Relaxed structures: Ag2In2SSe3

In Ag2In2SSe3, a fraction x of the In atoms was replaced by Ga. Every composition used one cell of 8 atoms with 2 of these sites, and the atoms and the lattice relaxed.

Ag2In2SSe3 (C2), relaxed in optPBE-vdW (VASP):
{"group": "C2", "cell": {"a": 13.363, "b": 6.2, "c": 6.126, "beta": 116.84}, "sites": [["Ag", "4c", 0.1162, 0.9972, 0.8358], ["In", "4c", 0.1248, 0.49, 0.3747], ["S", "2b", 0, 0.2648, 0.5], ["Se", "2a", 0, 0.7419, 0], ["Se", "4c", 0.2462, 0.2319, 0.245]]}

Ag2In2SSe3 (C2), relaxed in r2SCAN+rVV10 (our DFT code):
{"group": "C2", "cell": {"a": 12.993, "b": 6.131, "c": 5.965, "beta": 117.1}, "sites": [["Ag", "4c", 0.1118, 0.0131, 0.4175], ["In", "4c", 0.1266, 0.5047, 0.8814], ["S", "2b", 0, 0.7209, 0.5], ["Se", "2a", 0, 0.2491, 0], ["Se", "4c", 0.2402, 0.7747, 0.2442]]}

Ag2In2SSe3 (C2), relaxed in HISS (our DFT code):
{"group": "C2", "cell": {"a": 13.09, "b": 6.112, "c": 6.053, "beta": 117.08}, "sites": [["Ag", "4c", 0.118, 0.0009, 0.8529], ["In", "4c", 0.124, 0.4872, 0.3777], ["S", "2b", 0, 0.2651, 0.5], ["Se", "2a", 0, 0.7285, 0], ["Se", "4c", 0.249, 0.2377, 0.2573]]}

Ag2InGaSSe3 (P1), relaxed in PBEsol (our DFT code):
8
Lattice="6.3732 -2.9848 -0.0263 6.3654 2.968 -0.019 -2.6582 0.0099 5.2425" pbc="T T T"
Se 6.391 1.381 0.084
Ag 10.834 -0.018 0.817
Se 8.768 -1.512 1.254
Ga 6.948 -0.077 1.94
S 5.137 -1.363 2.562
In 3.119 -0.053 3.253
Se 7.559 1.29 3.845
Ag -0.735 -0.017 4.389

Ag2InGaSSe3 (P1), relaxed in optPBE-vdW (VASP):
8
Lattice="6.4725 -3.0766 -0.0715 6.4669 3.0643 -0.0626 -2.7362 0.0104 5.3838" pbc="T T T"
Se 6.49 1.42 0.043
Ag 10.985 -0.032 0.825
Se 8.862 -1.571 1.229
Ga 7.049 -0.065 1.93
S 5.199 -1.343 2.587
In 3.133 -0.038 3.314
Se 7.692 1.313 3.871
Ag -0.758 -0.041 4.441

Ag2InGaSSe3 (P1), relaxed in r2SCAN+rVV10 (our DFT code):
8
Lattice="6.3103 -3.0403 -0.1064 6.3068 3.0322 -0.0958 -2.6981 0.0111 5.2349" pbc="T T T"
Se 6.337 1.445 0.008
Ag 10.7 -0.081 0.867
Se 8.59 -1.575 1.104
Ga 6.886 -0.038 1.825
S 5.05 -1.257 2.473
In 3.009 -0.013 3.205
Se 7.522 1.27 3.747
Ag -0.76 -0.082 4.183

Ag2InGaSSe3 (P1), relaxed in HISS (our DFT code):
8
Lattice="6.3416 -3.031 -0.0832 6.334 3.0145 -0.0802 -2.6931 0.0061 5.3343" pbc="T T T"
Se 6.354 1.3 0.022
Ag 10.793 0 0.64
Se 8.709 -1.512 1.282
Ga 6.88 -0.092 1.912
S 5.086 -1.354 2.546
In 3.089 -0.073 3.256
Se 7.492 1.34 3.742
Ag -0.789 0.006 4.534

Ag2InGaSSe3 (P1), relaxed in LDA (CP2K):
8
Lattice="6.3398 -2.9569 -0.0161 6.3334 2.9431 -0.009 -2.6362 0.0091 5.1947" pbc="T T T"
Se 6.356 1.379 0.093
Ag 10.777 -0.013 0.823
Se 8.73 -1.497 1.249
Ga 6.917 -0.075 1.934
S 5.117 -1.356 2.55
In 3.109 -0.054 3.23
Se 7.523 1.281 3.832
Ag -0.726 -0.018 4.358

Ag2Ga2SSe3 (C2), relaxed in optPBE-vdW (VASP):
{"group": "C2", "cell": {"a": 12.502, "b": 6.092, "c": 5.961, "beta": 118.39}, "sites": [["Ag", "4c", 0.1134, 0.9925, 0.8184], ["Ga", "4c", 0.1248, 0.4926, 0.3751], ["S", "2b", 0, 0.297, 0.5], ["Se", "2a", 0, 0.7215, 0], ["Se", "4c", 0.2407, 0.2281, 0.2647]]}

Ag2Ga2SSe3 (C2), relaxed in r2SCAN+rVV10 (our DFT code):
{"group": "C2", "cell": {"a": 12.119, "b": 6.015, "c": 5.828, "beta": 118.32}, "sites": [["Ag", "4c", 0.1097, 0.0122, 0.4166], ["Ga", "4c", 0.126, 0.5053, 0.8772], ["S", "2b", 0, 0.6957, 0.5], ["Se", "2a", 0, 0.2754, 0], ["Se", "4c", 0.2372, 0.7744, 0.214]]}
